Relaxed surfaces of ZnSiAl2In4P8 (P2)

Miller indices refer to the conventional cell with roughly a = 5.7 Å, b = 11.3 Å, c = 5.6 Å, beta = 90.1°. A slab's termination, or an adsorbate's site, needn't be the most stable one. Unless it was free, the lattice is the bulk crystal's, which may come from another functional.

A (021) slab (6 Al, 12 In, 24 P, 3 Si and 3 Zn atoms), relaxed in r2SCAN+rVV10 with the first 16 atoms held:
48
Lattice="5.6542 0 0 -0.011 15.8929 0 0 0 24.5016" pbc="T T F"
P 4.242 13.93 11.143
In 0.003 7.84 11.242
P 4.058 9.858 11.198
P 4.424 1.923 11.292
Zn 0.005 3.912 11.288
In 0 11.851 11.28
Al -0.003 15.83 11.286
P 4.189 5.774 11.445
P 1.476 4.059 13.15
In 2.835 1.885 13.245
Si 2.833 5.86 13.247
Al 2.83 9.83 13.244
P 1.601 7.784 13.259
In 2.827 13.853 13.293
P 1.236 15.825 13.271
P 1.412 11.702 13.358
P 4.145 2.094 6.988
P 4.293 5.912 7.074
P 3.977 13.86 7.087
P 3.93 9.738 7.335
In 5.311 0.018 7.666
Al 5.311 3.967 7.716
In 5.236 11.822 7.733
Zn 5.267 7.863 7.756
In 2.876 5.913 9.147
In 2.879 1.966 9.226
P 1.457 8.046 9.183
Si 2.817 9.843 9.237
Al 2.882 13.832 9.176
P 1.306 3.946 9.334
P 1.611 11.785 9.281
P 1.459 15.712 9.398
P 4.281 9.917 15.134
In 0.027 3.856 15.247
P 4.079 5.861 15.163
In 0.05 7.826 15.316
Al 0.033 11.829 15.33
P 4.435 13.816 15.295
Zn 0.046 15.797 15.311
P 4.242 1.773 15.413
Si 2.502 1.897 16.734
Al 2.42 5.785 16.801
In 2.487 13.871 16.844
In 2.443 9.799 16.88
P 1.357 0.177 17.389
P 1.472 3.746 17.428
P 1.112 11.838 17.448
P 1.283 7.644 17.562

A (021) slab (6 Al, 12 In, 24 P, 3 Si and 3 Zn atoms), relaxed in r2SCAN+rVV10 with the first 16 atoms held:
48
Lattice="5.6542 0 0 -0.011 15.8929 0 0 0 24.5548" pbc="T T F"
P 1.465 12.051 11.143
Al 2.83 1.93 11.237
In 2.824 9.878 11.238
Si 2.822 13.852 11.24
In 2.827 5.952 11.287
P 1.236 7.924 11.264
P 1.59 15.777 11.253
P 1.412 3.802 11.352
P 4.248 2.034 13.11
In -0.003 11.836 13.208
P 4.053 13.854 13.164
In -0.005 15.847 13.246
Al 0.003 3.934 13.252
P 4.418 5.919 13.258
Zn 0 7.908 13.254
P 4.183 9.77 13.412
P 1.091 11.901 6.957
P 1.342 0.231 7.053
P 1.497 3.862 7.076
P 1.237 7.769 7.131
In 2.413 13.845 7.647
Al 2.495 5.939 7.714
In 2.49 9.916 7.65
Si 2.414 2.005 7.766
P 4.281 6.044 9.145
P 4.088 1.964 9.205
In 0.028 3.971 9.244
Al 0.066 7.94 9.196
P 4.436 9.922 9.247
Zn 0.097 11.879 9.153
In 5.62 15.808 9.252
P 4.198 13.723 9.431
P 1.53 8.03 15.092
P 1.289 3.918 15.216
Si 2.842 9.844 15.25
P 1.606 11.782 15.22
Al 2.829 13.827 15.275
P 1.408 15.698 15.317
In 2.858 1.953 15.371
In 2.927 5.856 15.361
In 5.334 7.769 16.792
In 5.256 11.846 16.758
Al 5.239 15.884 16.768
Zn 5.297 3.874 16.862
P 3.865 9.829 17.241
P 4.059 13.947 17.258
P 4.241 1.89 17.471
P 4.166 5.766 17.584

A (120) slab (6 Al, 12 In, 24 P, 3 Si and 3 Zn atoms), relaxed in r2SCAN+rVV10 with the first 16 atoms held:
48
Lattice="5.6352 0 0 0.011 15.92 0 0 0 24.5376" pbc="T T F"
P 4.239 13.906 11.15
P 4.074 2.124 11.245
Si 0.014 8.089 11.246
In 0.008 0.082 11.292
In 0.011 4.089 11.265
P 4.292 6.254 11.35
P 4.441 9.995 11.25
Zn 0.017 12.041 11.273
P 1.371 8.001 13.082
P 1.583 4.127 13.231
Al 2.831 6.12 13.233
In 2.834 10.115 13.217
In 2.837 14.078 13.234
Al 2.829 2.111 13.262
P 1.227 12.083 13.319
P 1.424 0.244 13.388
P 4.096 9.879 6.924
P 4.294 5.934 7.123
P 3.98 14.012 7.066
P 4.146 2.299 7.221
In 5.317 0.066 7.693
Zn 5.23 8.039 7.684
In 5.322 11.941 7.66
Si 5.221 4.109 7.826
P 1.393 3.99 9.109
Al 2.843 2.092 9.216
In 2.818 6.125 9.209
In 2.894 10.051 9.151
Al 2.904 14.001 9.185
P 1.617 0.097 9.257
P 1.231 8.088 9.349
P 1.488 12.135 9.41
P 4.273 1.985 15.142
P 4.107 6.145 15.21
P 4.475 14.026 15.239
In 0.015 4.093 15.317
In 0.036 8.127 15.309
P 4.297 10.268 15.33
Si 0.029 12.11 15.257
Zn 0.136 0.13 15.4
Al 2.434 10.124 16.728
Al 2.427 6.131 16.815
In 2.509 14.125 16.819
In 2.474 2.142 16.89
P 1.14 11.989 17.203
P 1.466 8.153 17.415
P 1.281 4.281 17.537
P 1.176 0.14 17.573

A (101) slab (6 Al, 12 In, 24 P, 3 Si and 3 Zn atoms), relaxed in r2SCAN+rVV10 with the first 16 atoms held:
48
Lattice="7.979 0 0 0 11.2055 0 0 0 24.6033" pbc="T T F"
P 5.919 4.139 11.163
P 1.901 9.817 11.202
Zn 0.027 0.011 11.331
In 0.027 5.603 11.331
Al 4.016 5.571 11.331
In 4.016 11.176 11.331
P 2.114 4.139 11.498
P 6.132 9.817 11.459
P 0.215 1.435 13.225
P 4.14 6.972 13.215
In 6.018 2.748 13.327
Si 2.028 2.774 13.327
In 2.028 8.442 13.327
Al 6.018 8.413 13.327
P 3.842 1.435 13.429
P 7.896 6.972 13.44
P 1.907 4.06 7.003
P 5.908 9.601 6.991
P 2.155 9.692 7.262
P 6.121 3.946 7.384
In 3.965 5.238 7.746
Zn 4.11 10.822 7.729
In 7.958 10.789 7.673
Al 0.085 5.195 7.828
P 4.185 1.436 9.225
In 2.013 2.777 9.233
P 0.137 7.021 9.244
Al 2.035 8.48 9.234
Si 6.013 2.773 9.296
In 5.995 8.481 9.252
P 7.834 1.449 9.442
P 3.902 7.021 9.487
P 1.941 4.171 15.116
P 5.894 9.854 15.209
In 0.043 11.171 15.335
Zn 4.026 0.058 15.392
Al 0.058 5.621 15.387
In 4.013 5.639 15.375
P 6.121 4.165 15.482
P 2.16 9.826 15.528
In 2.071 2.434 16.93
Si 6.054 2.448 16.879
Al 2.05 7.973 16.903
In 6.02 8.025 16.91
P 0.156 6.749 17.443
P 4.281 1.345 17.513
P 7.83 1.355 17.59
P 3.926 6.822 17.63

A (10-1) slab (6 Al, 12 In, 24 P, 3 Si and 3 Zn atoms), relaxed in r2SCAN+rVV10 with the first 16 atoms held:
48
Lattice="7.9867 0 0 0 11.2055 0 0 0 24.6155" pbc="T T F"
P 5.875 1.435 11.159
P 1.871 6.972 11.224
Zn 3.98 0.011 11.341
In 3.98 5.603 11.341
Al 7.973 5.571 11.341
In 7.973 11.176 11.341
P 2.085 1.435 11.522
P 6.089 6.972 11.458
P 0.147 4.139 13.244
P 4.102 9.817 13.215
In 5.97 2.748 13.335
Si 1.976 2.774 13.335
In 1.976 8.442 13.335
Al 5.97 8.413 13.335
P 3.806 4.139 13.427
P 7.838 9.817 13.456
P 1.902 1.578 7.024
P 5.878 7.103 6.997
P 2.125 7.049 7.26
P 6.106 1.672 7.423
In 7.938 5.91 7.682
Zn 0.074 0.419 7.809
In 3.945 0.4 7.781
Al 4.071 5.916 7.766
Al 1.996 8.359 9.237
In 5.99 8.399 9.243
P 0.116 9.781 9.215
In 1.972 2.703 9.266
Si 5.997 2.77 9.316
P 4.146 4.12 9.283
P 7.826 4.123 9.48
P 3.875 9.754 9.469
P 1.853 1.38 15.103
P 5.853 6.968 15.23
Al 3.971 5.56 15.381
In 7.956 5.599 15.364
Zn 0.01 11.092 15.443
In 3.958 11.165 15.357
P 6.096 1.384 15.511
P 2.083 6.98 15.519
Si 5.98 3.136 16.8
In 1.952 3.097 16.893
Al 1.987 8.823 16.97
In 5.996 8.814 16.99
P 4.177 4.278 17.419
P 7.738 4.214 17.59
P 0.113 9.996 17.565
P 3.87 9.987 17.632
